Relaxed structures from a DFT study of these cases:
- the reaction Hf(hfac)4* + 4 H* (on O) → Hf vacancy holding 4 H + Hf(hfac)4(g) at a top Hf atom (originally bonded to 5 O) on bare amorphous HfO2
- the reaction Hf(hfac)3* + Hhfac(g) → Hf(hfac)4* + H* (on O) at a top Hf atom (originally bonded to 5 O) on bare amorphous HfO2
- a top Hf atom (originally bonded to 5 O) carrying 4 hfac (the surface has 4 H on its O atoms) on bare amorphous HfO2
- a top Hf atom (originally bonded to 5 O) carrying 3 hfac (the surface has 3 H on its O atoms) on bare amorphous HfO2
- the reaction Hf* + 4 Hhfac(g) → Hf vacancy holding 4 H + Hf(hfac)4(g) at a top Hf atom (originally bonded to 5 O) on bare amorphous HfO2

They can include metastable forms and reference structures, such as a clean host or a free molecule. Learned potentials proposed many of the starting structures, and made any amorphous part.

A slab (C20F24H14Hf28O67), relaxed in r2SCAN+rVV10 with the first 49 atoms held:
153
Lattice="11.0452 0 0 -0.3012 10.8186 0 0 0 30" pbc="T T F"
H 3.936 6.808 6
O 4.147 7.473 6.655
H 0.503 1.544 7.021
H 2.618 3.776 7.005
O 1.034 0.885 7.479
O 1.971 3.436 7.627
H 6.892 8.544 7.691
O 1.544 9.102 7.87
O 9.528 8.735 8.066
Hf 3.057 7.979 8.209
H 4.377 10.627 8.22
O 2.018 6.307 8.3
O 4.565 9.685 8.312
O 6.901 8.257 8.61
Hf -0.088 9.996 8.559
O 10.165 4.413 8.75
Hf 2.333 1.742 8.914
O 4.261 1.958 8.916
Hf 1.026 4.792 8.981
H 6.879 6.044 8.958
O 9.872 0.572 9.287
O 6.962 5.309 9.578
O 7.571 2.533 9.751
Hf 8.725 8.243 9.782
O 1.72 0.124 9.932
Hf 5.617 9.168 10.042
O 1.548 3.061 10.13
Hf 8.717 4.309 10.109
O 3.958 7.954 10.117
Hf 5.618 2.347 10.356
O 9.403 6.454 10.389
O 10.53 9.066 10.431
O 5.564 0.263 10.567
Hf 8.797 1.012 10.78
O 7.66 9.826 10.836
O 0.983 5.385 10.872
O 5.046 4.194 10.951
O 6.887 7.56 10.973
O 9.74 2.813 11.216
Hf 6.206 5.764 11.69
O 1.466 8.172 11.661
Hf 0.733 10.249 11.7
Hf -0.152 6.857 11.828
Hf 0.517 3.438 11.92
O 7.726 4.499 11.956
O 4.279 2.079 12.061
O 6.846 1.814 12.203
Hf 3.387 7.977 12.179
O 5.192 9.052 12.168
O 9.849 0.175 12.326
O 0.941 1.415 12.326
O 4.15 6.121 12.349
O 10.372 5.023 12.632
O 2.845 10.181 12.584
Hf 5.153 0.306 12.658
Hf 4.015 4.037 12.749
Hf 7.37 8.723 12.73
O 9.35 8.111 12.75
O 2.097 3.768 13.129
O 6.745 6.882 13.401
Hf 7.478 3.127 13.61
O 6.633 10.432 13.608
O 5.818 4.368 13.671
O 0.458 9.867 13.696
O 0.32 6.93 13.878
Hf 10.725 1.042 13.998
O -0.074 3.077 14.149
O 3.159 8.233 14.257
O 8.697 1.662 14.446
O 4.409 0.456 14.566
O 8.452 4.707 14.66
Hf 10.513 5.196 14.663
Hf 10.214 8.49 14.707
Hf 2.269 10.179 14.719
O 3.611 4.381 14.835
H 2.988 7.488 14.844
O 7.96 8.629 14.888
O 1.549 1.149 15.062
Hf 1.922 3.205 15.145
O 6.153 2.438 15.203
Hf 7.608 6.481 15.152
Hf 7.712 10.732 15.251
O 9.699 10.438 15.393
O 9.57 6.78 15.714
Hf 5.215 4.104 15.919
O 0.924 4.673 15.896
O 0.931 8.901 15.885
O 6.233 5.756 16.295
Hf 5.036 0.993 16.412
O 3.529 2.563 16.545
O 3.225 10.334 16.616
O 6.74 0.094 16.705
H 1.134 8.496 16.731
F 3.464 7.556 16.974
F 9.522 3.744 17.273
H 2.629 10.289 17.381
O 5.529 2.792 17.702
O 4.028 4.855 17.807
O 1.42 2.683 17.925
F 1.904 6.491 18.016
C 3.118 7.003 18.16
F 8.954 9.603 18.171
C 0.205 2.425 18.254
H 6.258 3.053 18.287
C 10.294 3.626 18.388
O 1.209 10.545 18.417
C 10.674 1.199 18.458
C 4.182 5.963 18.493
F 10.72 8.394 18.521
C 0.006 10.766 18.493
Hf 3.411 2.92 18.583
F -0.118 4.771 18.574
F 5.495 9.299 18.644
O 4.324 0.885 18.714
H 9.613 1.186 18.669
C 10.134 9.555 18.818
O 6.874 4.626 19.065
F 3.045 7.997 19.062
C 5.183 6.318 19.333
F 9.458 3.433 19.417
C 6.456 5.664 19.534
C 4.499 0.132 19.738
F 6.835 0.093 19.663
C 5.471 10.103 19.707
H 5.071 7.272 19.824
F 7.723 7.651 19.822
O 2.436 4.408 19.857
F 9.87 9.559 20.138
O 2.309 1.872 20.208
O 4.757 3.084 20.274
C 7.42 6.488 20.431
F 8.547 5.84 20.677
C 3.676 0.055 20.835
F 5.577 9.342 20.808
C 2.557 0.89 20.932
F 1.164 6.581 20.867
C 2.523 4.659 21.083
C 4.606 3.51 21.454
F 0.241 4.763 21.606
C 1.357 5.502 21.625
F 6.832 6.787 21.608
H 3.57 10.141 21.601
F 0.354 1.11 21.777
C 3.538 4.246 21.948
F 6.896 3.744 21.96
C 1.56 0.645 22.078
F 5.976 1.824 22.366
C 5.775 3.15 22.382
F 1.161 10.165 22.376
F 1.568 5.906 22.885
H 3.519 4.542 22.984
F 2.002 1.291 23.177
F 5.553 3.521 23.647

A slab (C20F24H14Hf28O67), relaxed in r2SCAN+rVV10 with the first 49 atoms held:
153
Lattice="11.0452 0 0 -0.3012 10.8186 0 0 0 30" pbc="T T F"
H 3.936 6.808 6
O 4.147 7.473 6.655
H 0.503 1.544 7.021
H 2.618 3.776 7.005
O 1.034 0.885 7.479
O 1.971 3.436 7.627
H 6.892 8.544 7.691
O 1.544 9.102 7.87
O 9.528 8.735 8.066
Hf 3.057 7.979 8.209
H 4.377 10.627 8.22
O 2.018 6.307 8.3
O 4.565 9.685 8.312
O 6.901 8.257 8.61
Hf -0.088 9.996 8.559
O 10.165 4.413 8.75
Hf 2.333 1.742 8.914
O 4.261 1.958 8.916
Hf 1.026 4.792 8.981
H 6.879 6.044 8.958
O 9.872 0.572 9.287
O 6.962 5.309 9.578
O 7.571 2.533 9.751
Hf 8.725 8.243 9.782
O 1.72 0.124 9.932
Hf 5.617 9.168 10.042
O 1.548 3.061 10.13
Hf 8.717 4.309 10.109
O 3.958 7.954 10.117
Hf 5.618 2.347 10.356
O 9.403 6.454 10.389
O 10.53 9.066 10.431
O 5.564 0.263 10.567
Hf 8.797 1.012 10.78
O 7.66 9.826 10.836
O 0.983 5.385 10.872
O 5.046 4.194 10.951
O 6.887 7.56 10.973
O 9.74 2.813 11.216
Hf 6.206 5.764 11.69
O 1.466 8.172 11.661
Hf 0.733 10.249 11.7
Hf -0.152 6.857 11.828
Hf 0.517 3.438 11.92
O 7.726 4.499 11.956
O 4.279 2.079 12.061
O 6.846 1.814 12.203
Hf 3.387 7.977 12.179
O 5.192 9.052 12.168
O 9.853 0.175 12.324
O 0.951 1.414 12.329
O 4.143 6.123 12.35
O 10.367 5.024 12.628
O 2.844 10.181 12.589
Hf 5.147 0.306 12.661
Hf 7.369 8.723 12.728
Hf 4.023 4.038 12.754
O 9.355 8.112 12.751
O 2.095 3.792 13.136
O 6.746 6.886 13.399
Hf 7.454 3.137 13.614
O 5.819 4.395 13.647
O 6.628 10.432 13.602
O 0.461 9.873 13.699
O 0.328 6.919 13.882
Hf 10.721 1.044 13.992
O -0.072 3.072 14.125
O 3.167 8.24 14.253
O 8.688 1.668 14.445
O 4.395 0.473 14.571
O 8.463 4.7 14.658
Hf 10.512 5.183 14.656
Hf 10.214 8.489 14.703
Hf 2.272 10.175 14.72
H 3.058 7.492 14.848
O 3.623 4.346 14.857
O 7.96 8.627 14.886
O 1.548 1.147 15.078
Hf 1.935 3.188 15.141
Hf 7.612 6.476 15.147
O 6.117 2.471 15.211
Hf 7.71 10.734 15.237
O 9.698 10.438 15.383
O 9.575 6.777 15.703
O 0.876 4.591 15.939
O 0.929 8.893 15.893
Hf 5.195 4.115 16.001
O 6.248 5.755 16.299
Hf 5.028 1.003 16.429
H 1.211 8.319 16.61
O 3.244 10.303 16.618
O 6.742 0.113 16.683
O 3.475 2.567 16.665
F 3.646 7.446 16.823
H 2.707 10.284 17.421
F 9.401 4.231 17.544
O 5.567 2.77 17.706
O 4.133 4.841 17.893
F 2.065 6.581 18.012
C 3.309 7.042 18.074
H 6.32 2.961 18.286
F 9.801 10.06 18.302
O 2.023 0.994 18.38
H 9.858 1.798 18.389
C 10.923 1.981 18.355
C 0.358 3.283 18.408
C 0.778 0.922 18.454
O 1.561 3.645 18.497
C 10.332 4.38 18.518
F 10.813 5.606 18.454
C 4.316 5.987 18.501
F 5.787 9.228 18.609
O 4.527 0.781 18.723
F 0.79 9.383 18.664
Hf 3.516 2.836 18.759
F 3.301 8.133 18.856
C -0.083 10.372 18.884
O 6.894 4.593 19.224
C 5.279 6.349 19.379
F 7.067 0.079 19.59
C 4.74 0.028 19.732
F 9.706 4.235 19.696
C 6.451 5.601 19.741
C 5.742 10.04 19.666
H 5.164 7.309 19.851
O 5.163 2.741 20.248
F 10.753 10.421 20.216
O 3.104 4.429 20.287
F 8.087 7.183 20.407
O 2.663 1.902 20.579
F 5.916 9.292 20.765
C 7.271 6.234 20.9
C 3.675 10.762 20.877
C 2.958 0.854 21.19
F 7.622 2.467 21.304
C 5.355 3.153 21.422
C 3.502 4.67 21.449
F 8.011 5.324 21.524
F 2.901 6.951 21.502
H 3.922 10.005 21.605
F 6.476 6.814 21.819
C 6.571 2.518 22.117
C 4.578 4.076 22.11
F 1.404 5.512 22.122
C 2.708 5.786 22.148
C 2.19 0.624 22.504
F 1.023 1.254 22.503
F 6.259 1.251 22.466
F 1.678 10.141 22.727
H 4.835 4.37 23.114
F 6.917 3.17 23.23
F 3.08 5.957 23.421
F 2.93 1.103 23.523

A slab (C20F24H14Hf28O67), relaxed in r2SCAN+rVV10 with the first 49 atoms held:
153
Lattice="11.0452 0 0 -0.3012 10.8186 0 0 0 30" pbc="T T F"
H 3.936 6.808 6
O 4.147 7.473 6.655
H 0.503 1.544 7.021
H 2.618 3.776 7.005
O 1.034 0.885 7.479
O 1.971 3.436 7.627
H 6.892 8.544 7.691
O 1.544 9.102 7.87
O 9.528 8.735 8.066
Hf 3.057 7.979 8.209
H 4.377 10.627 8.22
O 2.018 6.307 8.3
O 4.565 9.685 8.312
O 6.901 8.257 8.61
Hf -0.088 9.996 8.559
O 10.165 4.413 8.75
Hf 2.333 1.742 8.914
O 4.261 1.958 8.916
Hf 1.026 4.792 8.981
H 6.879 6.044 8.958
O 9.872 0.572 9.287
O 6.962 5.309 9.578
O 7.571 2.533 9.751
Hf 8.725 8.243 9.782
O 1.72 0.124 9.932
Hf 5.617 9.168 10.042
O 1.548 3.061 10.13
Hf 8.717 4.309 10.109
O 3.958 7.954 10.117
Hf 5.618 2.347 10.356
O 9.403 6.454 10.389
O 10.53 9.066 10.431
O 5.564 0.263 10.567
Hf 8.797 1.012 10.78
O 7.66 9.826 10.836
O 0.983 5.385 10.872
O 5.046 4.194 10.951
O 6.887 7.56 10.973
O 9.74 2.813 11.216
Hf 6.206 5.764 11.69
O 1.466 8.172 11.661
Hf 0.733 10.249 11.7
Hf -0.152 6.857 11.828
Hf 0.517 3.438 11.92
O 7.726 4.499 11.956
O 4.279 2.079 12.061
O 6.846 1.814 12.203
Hf 3.387 7.977 12.179
O 5.192 9.052 12.168
O 9.904 0.156 12.279
O 0.974 1.429 12.33
O 4.15 6.117 12.374
O 10.359 5.026 12.628
O 2.853 10.177 12.595
Hf 5.137 0.307 12.687
Hf 7.371 8.722 12.724
Hf 4.029 4.019 12.773
O 9.358 8.107 12.756
O 2.089 3.869 13.135
O 6.757 6.886 13.398
Hf 7.485 3.119 13.587
O 6.637 10.43 13.587
O 5.843 4.414 13.683
O 0.466 9.864 13.696
O 0.337 6.924 13.883
Hf 10.718 1.027 13.971
O -0.071 3.069 14.122
O 8.711 1.645 14.347
O 3.171 8.239 14.27
O 4.383 0.465 14.608
Hf 10.53 5.191 14.649
O 8.476 4.697 14.69
Hf 10.224 8.503 14.707
Hf 2.277 10.18 14.74
O 3.678 4.128 14.89
H 3.03 7.485 14.852
O 7.968 8.635 14.882
O 1.524 1.126 15.05
O 6.149 2.382 15.099
Hf 1.897 3.146 15.12
Hf 7.637 6.498 15.14
Hf 7.693 10.75 15.23
O 9.685 10.439 15.372
O 9.595 6.78 15.718
Hf 5.349 4.102 15.924
O 0.902 4.607 15.926
O 0.93 8.913 15.908
O 6.285 5.782 16.318
Hf 5.056 1.021 16.499
H 1.237 8.305 16.585
O 6.35 10.751 16.625
O 3.181 10.372 16.672
O 3.203 2.49 16.825
F 2.755 6.705 16.798
F 8.913 2.036 16.979
F 4.56 7.843 17.111
O 5.873 2.784 17.44
H 2.625 10.313 17.454
C 3.643 7.098 17.73
O 0.659 2.578 17.945
O 4.106 4.734 17.865
C 9.424 2.055 18.238
C 10.587 3.052 18.29
F 0.273 7.542 18.26
H 5.884 3.079 18.367
C 4.289 5.897 18.435
F 9.835 0.824 18.525
O 4.891 0.716 18.642
Hf 2.626 3.15 18.573
F 2.999 7.901 18.601
C 10.333 4.356 18.691
O 1.574 5.015 18.664
C 0.341 5.251 18.822
H 9.327 4.655 18.943
F 8.451 2.397 19.072
F 6.059 9.015 19.088
O 2.323 1.127 19.291
C 0.038 6.684 19.267
C 5.048 6.19 19.522
O 6.511 4.301 19.646
F 9.817 6.844 19.645
C 4.615 10.787 19.635
F 7.291 0.043 19.703
H 4.987 7.199 19.9
F 0.299 9.807 19.895
C 5.949 10.069 19.914
C 6.114 5.379 20.046
C 2.571 0.231 20.142
O 4.023 3.046 20.163
F 0.83 7.015 20.293
C 3.511 10.504 20.449
O 1.373 3.315 20.492
F 7.436 7.222 20.77
C 1.016 10.463 20.815
F 6.202 1.963 21.197
C 6.904 6.063 21.196
F 6.004 9.616 21.177
F 0.537 0.613 21.321
H 3.601 9.793 21.253
C 3.983 2.788 21.409
F 7.892 5.294 21.638
C 1.623 3.15 21.698
F 1.311 9.616 21.805
C 5.333 2.467 22.069
F 10.33 3.049 22.083
C 2.875 2.822 22.234
F 6.087 6.353 22.226
C 0.438 3.394 22.649
F 5.859 3.583 22.595
F 0.384 4.706 22.939
F 5.18 1.581 23.065
H 2.984 2.622 23.288
F 0.57 2.72 23.798
